Relaxed structures from a DFT study of Fe on Mo's site beside an adatom of H in free-standing monolayer 2H-MoS2

They can include metastable forms and reference structures, such as a clean host or a free molecule. Learned potentials proposed many of the starting structures, and made any amorphous part.

A slab (FeHMo35S72, charge +2, net moment 3 μB), relaxed in HSE06:
109
Lattice="18.902 0 0 -9.451 16.3696 0 0 0 19" pbc="T T F"
S 0.007 1.799 7.345
S 3.182 1.835 7.303
S 6.328 1.827 7.322
S 9.459 1.824 7.347
S -1.589 4.544 7.333
S 1.581 4.566 7.311
S 4.742 4.562 7.324
S 7.885 4.559 7.339
S -3.158 7.269 7.346
S -0.002 7.27 7.339
S 3.156 7.282 7.337
S 6.308 7.288 7.345
S 12.593 7.28 7.348
S -4.728 9.997 7.343
S -1.572 9.995 7.341
S 1.58 10.003 7.349
S -6.289 12.717 7.337
S -3.132 12.718 7.332
S 0.011 12.727 7.349
S -7.745 15.429 7.269
S -4.652 15.443 7.306
S -1.55 15.457 7.336
S 12.587 1.819 7.377
S 15.715 1.794 7.414
S 14.159 4.545 7.361
S 11.023 4.553 7.353
S 9.448 7.286 7.35
S 4.729 10.01 7.364
S 7.874 10.018 7.372
S 11.012 10.012 7.353
S 3.157 12.735 7.382
S 6.296 12.745 7.418
S 9.405 12.763 7.396
S 1.577 15.459 7.365
S 4.715 15.462 7.416
S 7.945 15.525 7.653
Fe 0.368 0.045 8.771
Mo 1.592 2.757 8.85
Mo -6.222 16.353 8.842
Mo 6.327 0.006 8.876
Mo 9.448 0.004 8.9
Mo 12.57 0.004 8.939
Mo 4.746 2.735 8.864
Mo 7.88 2.737 8.886
Mo 11.013 2.738 8.91
Mo 14.149 2.742 8.933
Mo 17.289 2.759 8.901
Mo 0.002 5.441 8.881
Mo 3.155 5.453 8.876
Mo 6.306 5.464 8.886
Mo 9.449 5.466 8.897
Mo 12.591 5.468 8.904
Mo 15.745 5.453 8.899
Mo -1.578 8.176 8.89
Mo 1.576 8.176 8.889
Mo 4.727 8.179 8.898
Mo 7.876 8.189 8.906
Mo 11.023 8.193 8.901
Mo 14.172 8.183 8.895
Mo -3.148 10.907 8.888
Mo -0.001 10.905 8.896
Mo 3.145 10.904 8.914
Mo 6.293 10.903 8.935
Mo 9.455 10.921 8.922
Mo 12.6 10.909 8.894
Mo -7.845 13.648 8.889
Mo -4.701 13.637 8.876
Mo -1.57 13.637 8.889
Mo 1.566 13.638 8.915
Mo 15.638 0.01 9.033
Mo 4.708 13.638 8.961
Mo 7.831 13.604 9.013
S 0.017 1.719 10.328
S 3.168 1.82 10.394
S 6.307 1.827 10.427
S 1.582 4.536 10.425
S 4.732 4.544 10.425
S 7.873 4.553 10.44
S -3.152 7.276 10.444
S 0 7.261 10.433
S 3.148 7.261 10.437
S 6.3 7.269 10.448
S -4.723 10.002 10.442
S -1.578 9.993 10.44
S 1.564 9.985 10.449
S -6.274 12.733 10.433
S -3.143 12.725 10.436
S -7.814 15.475 10.382
S -4.685 15.458 10.424
S -1.575 15.459 10.44
S 9.435 1.827 10.45
S 12.563 1.838 10.479
S 15.721 1.875 10.5
S -1.566 4.555 10.452
S 11.014 4.562 10.454
S 14.16 4.576 10.462
S 9.451 7.278 10.452
S 12.597 7.286 10.451
S 4.709 9.977 10.465
S 7.884 9.991 10.47
S 11.036 10.002 10.457
S -0.013 12.72 10.45
S 3.116 12.71 10.479
S 6.251 12.675 10.52
S 9.479 12.732 10.484
S 4.62 15.448 10.537
S 1.536 15.456 10.469
S 7.746 15.416 10.655
H 7.054 14.982 11.731

A slab (FeHMo35S72, charge +2, net moment 3 μB), relaxed in HSE06:
109
Lattice="18.902 0 0 -9.451 16.3696 0 0 0 19" pbc="T T F"
S 3.186 1.837 7.734
S 1.582 4.567 7.746
S -7.742 15.427 7.702
S -4.649 15.444 7.74
S 0.004 1.799 7.779
S 6.333 1.829 7.756
S 9.464 1.826 7.786
S 12.594 1.819 7.822
S -1.591 4.541 7.775
S 14.162 4.541 7.808
S 4.746 4.565 7.758
S 7.89 4.562 7.775
S 11.027 4.554 7.795
S -3.158 7.268 7.788
S -0.002 7.27 7.778
S 3.158 7.284 7.773
S 6.312 7.292 7.782
S 9.452 7.289 7.791
S 12.594 7.28 7.791
S -4.726 9.996 7.784
S -1.571 9.995 7.782
S 1.582 10.004 7.79
S 4.731 10.015 7.805
S 7.878 10.025 7.815
S 11.011 10.016 7.797
S -6.288 12.716 7.776
S -3.129 12.717 7.77
S 0.014 12.727 7.79
S 3.162 12.738 7.831
S 9.397 12.774 7.849
S -1.546 15.457 7.773
S 1.582 15.459 7.808
S 15.717 1.781 7.871
S 6.302 12.758 7.879
S 4.727 15.461 7.876
S 7.943 15.523 8.117
Fe 0.366 0.046 9.192
Mo 6.33 0.008 9.311
Mo 9.45 0.005 9.339
Mo 4.749 2.736 9.296
Mo 7.884 2.739 9.323
Mo 1.596 2.755 9.282
Mo 17.288 2.759 9.345
Mo 0.004 5.439 9.319
Mo 3.157 5.454 9.31
Mo 6.309 5.466 9.321
Mo 9.452 5.468 9.337
Mo 12.594 5.469 9.348
Mo 15.747 5.454 9.344
Mo -1.577 8.176 9.331
Mo 1.577 8.176 9.327
Mo 4.728 8.18 9.335
Mo 7.879 8.191 9.346
Mo 11.024 8.195 9.343
Mo 14.174 8.184 9.338
Mo -6.3 10.91 9.334
Mo -3.146 10.907 9.328
Mo 0 10.904 9.337
Mo -7.841 13.648 9.328
Mo -4.699 13.638 9.312
Mo -1.568 13.638 9.328
Mo -6.221 16.356 9.273
Mo 12.568 0.006 9.385
Mo 11.016 2.74 9.352
Mo 14.152 2.74 9.384
Mo 3.145 10.904 9.357
Mo 6.294 10.902 9.378
Mo 9.456 10.927 9.369
Mo 1.566 13.638 9.359
Mo 4.706 13.637 9.418
Mo 15.644 0.008 9.508
Mo 7.835 13.614 9.487
S 0.018 1.722 10.764
S 3.172 1.822 10.826
S -7.81 15.473 10.813
S 6.309 1.829 10.861
S 9.435 1.828 10.889
S 12.562 1.839 10.925
S 1.586 4.535 10.859
S 4.734 4.545 10.858
S -1.563 4.557 10.894
S 7.874 4.555 10.877
S 11.014 4.564 10.896
S 14.163 4.578 10.908
S -3.149 7.277 10.887
S 0.003 7.26 10.871
S 3.15 7.259 10.873
S 6.302 7.27 10.884
S 9.452 7.279 10.892
S 12.598 7.288 10.894
S -4.72 10.004 10.883
S -1.577 9.994 10.881
S 1.564 9.983 10.89
S 4.709 9.973 10.906
S 7.885 9.991 10.913
S 11.039 10.005 10.9
S -6.269 12.734 10.872
S -3.142 12.728 10.874
S -0.015 12.72 10.891
S 3.11 12.705 10.928
S 9.488 12.738 10.938
S -4.684 15.462 10.858
S -1.575 15.461 10.877
S 1.532 15.457 10.912
S 15.727 1.879 10.957
S 6.243 12.657 10.976
S 4.596 15.448 10.995
S 7.518 15.285 11.298
H 8.673 15.979 11.29

A slab (FeHMo35S72, charge +1), relaxed in HSE06:
109
Lattice="18.902 0 0 -9.451 16.3696 0 0 0 19" pbc="T T F"
S 0.006 1.797 7.341
S 3.169 1.828 7.317
S 6.315 1.823 7.344
S 1.575 4.559 7.333
S 4.737 4.557 7.344
S -7.891 15.475 7.343
S -4.715 15.454 7.334
S 9.465 1.822 7.368
S 12.619 1.817 7.399
S 15.752 1.763 7.435
S -1.58 4.521 7.373
S 11.034 4.546 7.378
S 14.179 4.53 7.388
S 7.887 4.553 7.362
S -3.155 7.266 7.372
S -0.003 7.275 7.356
S 3.157 7.281 7.356
S 6.311 7.286 7.368
S 9.454 7.282 7.378
S 12.599 7.274 7.379
S -4.736 10.004 7.372
S -1.577 10.002 7.364
S 1.582 10.009 7.367
S 4.738 10.017 7.383
S 7.883 10.019 7.4
S 11.012 10.014 7.389
S -6.326 12.741 7.375
S -3.152 12.73 7.357
S 0.008 12.735 7.367
S 3.168 12.742 7.394
S 6.329 12.765 7.448
S 9.403 12.759 7.436
S -1.566 15.462 7.356
S 1.593 15.464 7.383
S 4.768 15.468 7.448
S 7.971 15.514 7.611
Fe 0.16 0.092 8.738
Mo 3.151 0.005 8.863
Mo 6.298 0.005 8.893
Mo 9.45 0.003 8.915
Mo -1.558 2.703 8.933
Mo 1.58 2.725 8.862
Mo 4.732 2.732 8.883
Mo 7.879 2.73 8.905
Mo 11.029 2.73 8.93
Mo 0.006 5.45 8.899
Mo 15.754 5.446 8.924
Mo 3.153 5.451 8.893
Mo 6.304 5.458 8.905
Mo 9.455 5.458 8.921
Mo 12.605 5.455 8.93
Mo -4.726 8.184 8.922
Mo -1.575 8.18 8.91
Mo 1.576 8.181 8.906
Mo 4.728 8.182 8.915
Mo 7.879 8.186 8.931
Mo 11.027 8.188 8.93
Mo -3.154 10.915 8.911
Mo -0.001 10.912 8.911
Mo 3.151 10.911 8.928
Mo 12.594 10.92 8.925
Mo -4.728 13.65 8.9
Mo -1.578 13.643 8.906
Mo 1.574 13.642 8.928
Mo -7.89 13.668 8.935
Mo 12.599 0.005 8.953
Mo 14.184 2.727 8.958
Mo 6.303 10.908 8.954
Mo 9.454 10.92 8.96
Mo 4.721 13.638 8.975
Mo 7.868 13.638 9.059
Mo 6.295 16.364 9.057
S 0.02 1.695 10.337
S -7.973 15.54 10.338
S 3.148 1.818 10.42
S 6.295 1.821 10.443
S 1.58 4.525 10.435
S 4.724 4.54 10.442
S -4.741 15.475 10.436
S 9.441 1.82 10.465
S 12.59 1.83 10.497
S 15.765 1.851 10.532
S -1.554 4.542 10.461
S 7.872 4.545 10.458
S 11.023 4.551 10.475
S 14.181 4.561 10.487
S -3.144 7.274 10.466
S 0.004 7.267 10.452
S 3.147 7.261 10.451
S 6.297 7.265 10.465
S 9.453 7.27 10.476
S 12.606 7.277 10.475
S -4.723 10.009 10.466
S -1.577 10.002 10.457
S 1.567 9.993 10.462
S 4.713 9.983 10.479
S 7.879 9.988 10.498
S 11.041 10 10.488
S -3.155 12.739 10.453
S -0.013 12.73 10.462
S 3.125 12.717 10.493
S 6.264 12.682 10.532
S 9.485 12.726 10.534
S -6.294 12.753 10.462
S -1.588 15.464 10.452
S 1.552 15.46 10.478
S 4.665 15.453 10.531
S 7.744 15.384 10.806
H 6.85 14.869 11.683

A slab (FeHMo35S72, charge +1, net moment 2 μB), relaxed in HSE06:
109
Lattice="18.902 0 0 -9.451 16.3696 0 0 0 19" pbc="T T F"
S 0.015 1.826 7.342
S 3.17 1.828 7.317
S 6.319 1.825 7.327
S 9.459 1.822 7.347
S -1.584 4.535 7.349
S 1.578 4.574 7.32
S 4.736 4.559 7.329
S 7.883 4.555 7.341
S -3.156 7.268 7.347
S -0.003 7.276 7.341
S 3.155 7.283 7.341
S 6.306 7.286 7.348
S -4.73 9.998 7.345
S -1.574 9.998 7.343
S 1.579 10.005 7.349
S -6.297 12.724 7.34
S -3.138 12.721 7.334
S 0.009 12.728 7.347
S -4.671 15.443 7.309
S -7.799 15.452 7.306
S -1.556 15.457 7.336
S 12.597 1.816 7.374
S 15.729 1.788 7.403
S 11.026 4.549 7.353
S 14.168 4.54 7.361
S 9.449 7.283 7.352
S 12.596 7.276 7.35
S 4.729 10.011 7.363
S 7.873 10.014 7.372
S 11.013 10.01 7.357
S 3.158 12.736 7.376
S 6.301 12.746 7.412
S 9.41 12.755 7.395
S 1.58 15.459 7.361
S 4.729 15.465 7.412
S 7.954 15.523 7.634
Fe 0.3 0.116 8.795
Mo 6.318 0.002 8.876
Mo 9.449 0.002 8.897
Mo 12.576 0 8.933
Mo 4.739 2.735 8.869
Mo 7.879 2.733 8.887
Mo 11.018 2.734 8.907
Mo 14.16 2.736 8.93
Mo 17.3 2.729 8.91
Mo 1.581 2.764 8.862
Mo 0.002 5.455 8.886
Mo 3.156 5.457 8.881
Mo 6.304 5.461 8.888
Mo 9.451 5.462 8.897
Mo 12.596 5.462 8.903
Mo 15.748 5.455 8.901
Mo -1.578 8.18 8.891
Mo 1.574 8.182 8.891
Mo 4.726 8.182 8.899
Mo 7.876 8.186 8.906
Mo 11.025 8.189 8.901
Mo 14.174 8.183 8.896
Mo -6.302 10.912 8.896
Mo -3.15 10.908 8.889
Mo -0.002 10.908 8.895
Mo 3.145 10.907 8.911
Mo 6.294 10.903 8.931
Mo 9.451 10.916 8.923
Mo -7.857 13.636 8.895
Mo -4.708 13.639 8.878
Mo -1.571 13.638 8.888
Mo 1.567 13.639 8.911
Mo -6.234 16.348 8.85
Mo 15.671 0.019 9.022
Mo 4.71 13.637 8.953
Mo 7.841 13.608 9.005
S 0.019 1.765 10.362
S 3.161 1.814 10.399
S 6.302 1.823 10.427
S 9.439 1.823 10.446
S 1.581 4.549 10.432
S 4.729 4.543 10.428
S 7.873 4.549 10.439
S -1.567 4.551 10.447
S -3.151 7.276 10.445
S -0.001 7.271 10.437
S 3.148 7.267 10.438
S 6.299 7.268 10.447
S 12.6 7.281 10.449
S -4.723 10.003 10.442
S -1.579 9.998 10.44
S 1.564 9.992 10.448
S -6.28 12.737 10.438
S -3.145 12.728 10.434
S -0.012 12.724 10.447
S -7.849 15.493 10.369
S -4.695 15.456 10.427
S -1.577 15.459 10.436
S 12.574 1.832 10.472
S 15.731 1.869 10.503
S 11.018 4.556 10.451
S 14.167 4.569 10.46
S 9.452 7.274 10.45
S 4.71 9.982 10.462
S 7.88 9.989 10.469
S 11.036 10 10.456
S 3.12 12.714 10.473
S 6.256 12.682 10.511
S 9.481 12.727 10.484
S 1.542 15.456 10.463
S 4.639 15.45 10.521
S 7.765 15.419 10.655
H 7.029 14.969 11.694

A slab (FeHMo35S72, charge +1), relaxed in HSE06:
109
Lattice="18.902 0 0 -9.451 16.3696 0 0 0 19" pbc="T T F"
S 9.451 12.71 7.647
S 6.279 1.826 7.722
S 9.451 1.822 7.709
S 12.623 1.826 7.722
S 4.713 4.529 7.733
S 7.871 4.538 7.707
S 11.032 4.538 7.707
S 14.189 4.529 7.734
S -3.143 7.257 7.713
S 0 7.252 7.732
S 3.144 7.257 7.713
S 6.296 7.258 7.695
S 9.451 7.26 7.688
S 12.607 7.258 7.695
S -4.722 9.994 7.683
S -1.574 9.995 7.696
S 1.574 9.995 7.696
S 4.722 9.994 7.683
S 7.872 9.987 7.671
S 11.03 9.987 7.671
S -6.291 12.725 7.663
S -3.15 12.735 7.685
S 0 12.735 7.692
S 3.15 12.735 7.685
S 6.291 12.725 7.663
S -7.895 15.464 7.678
S -4.748 15.48 7.708
S -1.582 15.47 7.702
S 1.582 15.47 7.702
S 4.748 15.48 7.708
S 7.895 15.464 7.678
S 3.091 1.849 7.78
S 15.812 1.849 7.781
S -1.556 4.503 7.795
S 1.556 4.503 7.795
S 0 1.709 7.984
Fe 9.452 16.167 9.077
Mo 9.451 5.451 9.249
Mo 4.729 8.184 9.243
Mo 7.876 8.178 9.232
Mo 11.026 8.178 9.232
Mo 14.173 8.184 9.243
Mo -3.154 10.915 9.234
Mo 0 10.915 9.24
Mo 3.154 10.915 9.234
Mo 6.306 10.911 9.22
Mo 9.451 10.903 9.211
Mo 12.596 10.911 9.22
Mo -4.734 13.639 9.23
Mo -1.579 13.643 9.239
Mo 1.579 13.643 9.239
Mo 4.734 13.639 9.23
Mo 7.88 13.633 9.194
Mo 11.022 13.632 9.194
Mo 6.292 0.003 9.256
Mo 9.451 0 9.251
Mo 12.611 0.003 9.256
Mo 4.718 2.721 9.298
Mo 7.873 2.725 9.261
Mo 11.029 2.725 9.261
Mo 14.184 2.721 9.298
Mo 0 5.467 9.321
Mo 3.157 5.46 9.288
Mo 6.301 5.452 9.26
Mo 12.601 5.452 9.26
Mo 15.745 5.46 9.288
Mo -1.577 8.188 9.26
Mo 1.577 8.188 9.26
Mo -6.329 16.366 9.271
Mo 6.329 16.366 9.272
Mo -1.576 2.743 9.418
Mo 1.576 2.743 9.418
S 9.451 12.726 10.75
S -7.98 15.493 10.675
S 7.98 15.493 10.675
S 6.312 1.807 10.821
S 9.451 1.813 10.805
S 12.59 1.807 10.821
S 7.882 4.548 10.805
S 11.021 4.548 10.805
S 4.743 4.554 10.831
S 14.159 4.554 10.831
S -3.164 7.302 10.81
S 0 7.315 10.829
S 3.165 7.302 10.81
S 6.308 7.283 10.793
S 9.451 7.279 10.785
S 12.594 7.283 10.793
S -4.736 10.012 10.779
S -1.58 10.019 10.791
S 1.581 10.019 10.791
S 4.736 10.013 10.779
S 7.881 10.004 10.769
S 11.022 10.004 10.769
S -6.319 12.733 10.765
S -3.159 12.732 10.781
S 0 12.735 10.786
S 3.159 12.732 10.781
S 6.32 12.733 10.765
S -4.736 15.441 10.794
S 4.736 15.441 10.794
S -1.578 15.454 10.796
S 1.578 15.454 10.796
S 3.172 1.79 10.88
S 15.731 1.79 10.88
S -1.611 4.628 10.881
S 1.612 4.628 10.881
S 0 2.246 11.28
H 0.002 0.906 11.353

A slab (FeHMo35S72, charge +1, net moment 2 μB), relaxed in HSE06:
109
Lattice="18.902 0 0 -9.451 16.3696 0 0 0 19" pbc="T T F"
S 7.872 9.981 7.742
S 11.032 9.986 7.745
S -6.283 12.717 7.74
S 6.259 12.692 7.726
S 9.449 12.708 7.733
S 7.83 15.4 7.727
S 6.295 1.829 7.787
S 9.456 1.822 7.772
S 12.62 1.826 7.782
S 15.806 1.845 7.834
S 3.122 1.858 7.843
S 4.722 4.547 7.8
S 7.878 4.543 7.773
S 11.036 4.541 7.773
S 14.192 4.538 7.798
S -3.142 7.264 7.786
S 0 7.259 7.807
S 3.144 7.269 7.783
S 6.299 7.262 7.765
S 9.456 7.261 7.758
S 12.61 7.261 7.766
S -4.72 9.994 7.759
S -1.576 9.996 7.769
S 1.567 9.995 7.767
S 4.712 9.986 7.752
S -3.149 12.734 7.759
S -0.006 12.732 7.761
S 3.134 12.726 7.752
S -7.877 15.449 7.768
S -4.73 15.475 7.77
S -1.578 15.468 7.768
S 1.574 15.466 7.765
S 4.718 15.463 7.762
S -1.555 4.526 7.856
S 1.571 4.534 7.854
S 0.019 1.72 8.089
Fe 9.39 16.052 9.21
Mo 3.171 0.018 9.336
Mo 6.302 0.002 9.323
Mo 9.452 0.001 9.316
Mo 12.601 -0.001 9.318
Mo 7.884 2.729 9.325
Mo 11.032 2.726 9.323
Mo 6.31 5.458 9.328
Mo 9.457 5.452 9.316
Mo 12.604 5.453 9.328
Mo -1.578 8.192 9.335
Mo 1.577 8.193 9.334
Mo 4.729 8.185 9.315
Mo 7.879 8.177 9.303
Mo 11.029 8.177 9.304
Mo 14.174 8.184 9.318
Mo -3.153 10.915 9.309
Mo -0.004 10.916 9.314
Mo 3.146 10.91 9.305
Mo 6.293 10.894 9.292
Mo 9.45 10.895 9.285
Mo 12.599 10.907 9.298
Mo -7.855 13.617 9.281
Mo -4.729 13.64 9.306
Mo -1.578 13.645 9.31
Mo 1.571 13.642 9.307
Mo 4.716 13.626 9.297
Mo 7.826 13.591 9.268
Mo 6.286 16.354 9.322
Mo 4.739 2.737 9.36
Mo 14.183 2.723 9.353
Mo -3.155 5.466 9.358
Mo 0.005 5.473 9.393
Mo 3.165 5.479 9.359
Mo -1.583 2.767 9.463
Mo 1.628 2.791 9.48
S 7.878 9.997 10.842
S 11.021 10 10.844
S -6.304 12.724 10.849
S 6.282 12.703 10.844
S 9.44 12.719 10.818
S 7.884 15.412 10.793
S -7.923 15.47 10.788
S 3.208 1.806 10.939
S 6.327 1.814 10.884
S 9.458 1.815 10.87
S 12.592 1.809 10.88
S 15.73 1.788 10.923
S 7.89 4.549 10.872
S 11.025 4.546 10.871
S 4.754 4.565 10.898
S 14.161 4.551 10.895
S -3.164 7.302 10.885
S 0 7.318 10.903
S 3.167 7.311 10.886
S 6.312 7.283 10.864
S 9.454 7.275 10.856
S 12.596 7.28 10.865
S -4.733 10.009 10.856
S -1.581 10.021 10.868
S 1.575 10.02 10.867
S 4.726 10.005 10.853
S -3.154 12.733 10.856
S -0.003 12.737 10.859
S 3.145 12.727 10.852
S -4.72 15.445 10.871
S 4.716 15.434 10.86
S -1.573 15.457 10.865
S 1.573 15.455 10.862
S -1.607 4.626 10.951
S 1.623 4.651 10.963
H 0.032 0.842 11.274
S 0.021 2.191 11.272

A slab (FeHMo35S72, charge +1, net moment 4 μB), relaxed in HSE06:
109
Lattice="18.902 0 0 -9.451 16.3696 0 0 0 19" pbc="T T F"
S 3.178 1.835 7.3
S 6.325 1.822 7.327
S 0.008 1.877 7.304
S -1.59 4.574 7.325
S 1.587 4.594 7.307
S 4.741 4.563 7.327
S 7.886 4.553 7.344
S -3.157 7.278 7.348
S -0.001 7.289 7.338
S 3.158 7.292 7.339
S -4.725 9.996 7.348
S -1.571 10.004 7.346
S -6.284 12.706 7.335
S -3.135 12.721 7.339
S -7.784 15.419 7.288
S -4.67 15.444 7.312
S -1.554 15.456 7.342
S 9.461 1.82 7.353
S 12.597 1.812 7.381
S 15.731 1.785 7.414
S 11.027 4.546 7.358
S 14.166 4.541 7.363
S 6.307 7.284 7.351
S 9.45 7.278 7.357
S 12.597 7.274 7.354
S 1.581 10.011 7.354
S 4.727 10.01 7.37
S 7.869 10.007 7.381
S 11.017 10.001 7.362
S 0.011 12.731 7.355
S 3.162 12.737 7.39
S 6.303 12.741 7.423
S 9.411 12.737 7.408
S 1.582 15.458 7.372
S 4.73 15.455 7.422
S 7.984 15.525 7.675
Fe 0.384 0.175 8.742
Mo 1.593 2.782 8.837
Mo -6.245 16.356 8.84
Mo 6.319 0.002 8.879
Mo 9.449 0.002 8.905
Mo 12.58 -0.001 8.944
Mo 4.74 2.734 8.864
Mo 7.88 2.732 8.891
Mo 11.019 2.731 8.914
Mo 14.16 2.738 8.933
Mo -1.601 2.789 8.887
Mo -3.154 5.463 8.899
Mo 0.003 5.462 8.877
Mo 3.157 5.467 8.877
Mo 6.305 5.459 8.889
Mo 9.451 5.458 8.902
Mo 12.598 5.462 8.907
Mo -4.726 8.184 8.9
Mo -1.577 8.186 8.893
Mo 1.577 8.186 8.893
Mo 4.725 8.181 8.903
Mo 7.875 8.18 8.912
Mo 11.027 8.182 8.906
Mo -6.294 10.904 8.9
Mo -3.147 10.909 8.894
Mo -0.001 10.91 8.901
Mo 3.145 10.905 8.92
Mo 6.287 10.896 8.942
Mo 9.453 10.899 8.931
Mo -7.846 13.603 8.89
Mo -4.709 13.636 8.88
Mo -1.571 13.639 8.895
Mo 1.568 13.639 8.921
Mo 4.714 13.635 8.969
Mo 7.838 13.564 9.033
Mo 6.206 16.367 9.032
S 0.014 1.771 10.325
S 3.153 1.822 10.388
S 6.299 1.823 10.428
S 4.727 4.543 10.425
S 7.873 4.547 10.443
S -1.563 4.572 10.449
S 1.583 4.553 10.421
S -3.149 7.281 10.447
S 0.001 7.273 10.435
S 3.147 7.267 10.441
S -4.718 10.001 10.448
S -1.577 10 10.445
S -6.272 12.728 10.443
S -3.147 12.73 10.439
S -7.874 15.476 10.352
S -4.709 15.462 10.422
S -1.58 15.46 10.443
S 9.438 1.823 10.453
S 12.577 1.834 10.48
S 15.746 1.872 10.489
S 11.02 4.555 10.456
S 14.17 4.57 10.462
S 6.298 7.263 10.451
S 9.453 7.269 10.456
S 12.603 7.278 10.454
S 1.563 9.991 10.454
S 4.706 9.974 10.472
S 7.878 9.979 10.476
S 11.042 9.989 10.462
S -0.014 12.724 10.455
S 3.119 12.711 10.484
S 6.248 12.663 10.538
S 9.496 12.702 10.492
S 4.637 15.447 10.54
S 1.541 15.457 10.473
S 7.777 15.404 10.652
H 7.056 14.982 11.712

A slab (FeHMo35S72, net moment 1 μB), relaxed in HSE06:
109
Lattice="18.902 0 0 -9.451 16.3696 0 0 0 19" pbc="T T F"
S 3.161 1.825 7.343
S -7.774 15.417 7.32
S -4.661 15.434 7.344
S -0.012 1.821 7.369
S 6.318 1.82 7.366
S 9.458 1.821 7.393
S 12.593 1.818 7.424
S 15.708 1.797 7.449
S -1.595 4.532 7.395
S 14.166 4.546 7.417
S 1.568 4.574 7.355
S 4.73 4.559 7.369
S 7.88 4.556 7.387
S 11.024 4.552 7.404
S -3.155 7.27 7.399
S -0.005 7.275 7.389
S 3.153 7.286 7.385
S 6.304 7.289 7.394
S 9.449 7.286 7.403
S 12.596 7.279 7.405
S -4.724 9.995 7.396
S -1.57 9.997 7.392
S 1.582 10.007 7.396
S 4.732 10.018 7.411
S 7.875 10.02 7.421
S 11.015 10.012 7.409
S -6.285 12.711 7.382
S -3.129 12.715 7.38
S 0.015 12.727 7.395
S 3.166 12.742 7.424
S 9.412 12.757 7.445
S -1.55 15.453 7.38
S 1.586 15.459 7.407
S 6.312 12.763 7.461
S 4.746 15.475 7.461
S 7.978 15.54 7.663
Fe 0.331 0.107 8.755
Mo 9.451 0 8.942
Mo 4.732 2.729 8.9
Mo 7.874 2.731 8.929
Mo 1.571 2.757 8.884
Mo -0.001 5.45 8.929
Mo 3.147 5.456 8.919
Mo 6.298 5.46 8.93
Mo 9.446 5.463 8.945
Mo -4.725 8.184 8.949
Mo -1.576 8.181 8.942
Mo 1.574 8.183 8.937
Mo 4.724 8.185 8.943
Mo -6.294 10.909 8.946
Mo -3.144 10.907 8.938
Mo 0.003 10.909 8.942
Mo -7.845 13.622 8.933
Mo -4.701 13.634 8.919
Mo -1.566 13.636 8.933
Mo -6.235 16.341 8.871
Mo -3.131 16.366 8.916
Mo 12.58 0 8.978
Mo 11.013 2.735 8.956
Mo 14.151 2.74 8.982
Mo 17.265 2.725 8.954
Mo -3.151 5.46 8.953
Mo 12.592 5.466 8.956
Mo 7.873 8.189 8.954
Mo 11.023 8.192 8.953
Mo 3.148 10.912 8.958
Mo 6.298 10.912 8.977
Mo 9.451 10.919 8.973
Mo 1.572 13.64 8.957
Mo 4.717 13.645 8.999
Mo 15.688 0.043 9.07
Mo 7.85 13.632 9.055
S 0.017 1.697 10.361
S 3.144 1.806 10.42
S -7.873 15.495 10.377
S 6.291 1.819 10.463
S 9.432 1.821 10.49
S 12.567 1.83 10.52
S -1.566 4.543 10.495
S 1.573 4.531 10.467
S 4.719 4.535 10.463
S 7.865 4.546 10.482
S 11.013 4.556 10.5
S 14.165 4.574 10.51
S -3.146 7.278 10.498
S 0.002 7.265 10.481
S 3.146 7.262 10.48
S 6.294 7.267 10.49
S 9.447 7.276 10.498
S 12.599 7.284 10.501
S -4.717 10.004 10.493
S -1.573 9.999 10.489
S 1.569 9.993 10.494
S 4.713 9.987 10.506
S 7.878 9.995 10.517
S 11.037 10.005 10.505
S -6.271 12.736 10.482
S -3.14 12.729 10.48
S -0.007 12.725 10.493
S 3.127 12.72 10.519
S 9.489 12.737 10.528
S -4.704 15.457 10.462
S -1.577 15.458 10.48
S 1.547 15.457 10.508
S 15.721 1.88 10.556
S 6.266 12.695 10.555
S 4.652 15.463 10.563
S 7.769 15.436 10.744
H 6.931 14.937 11.68
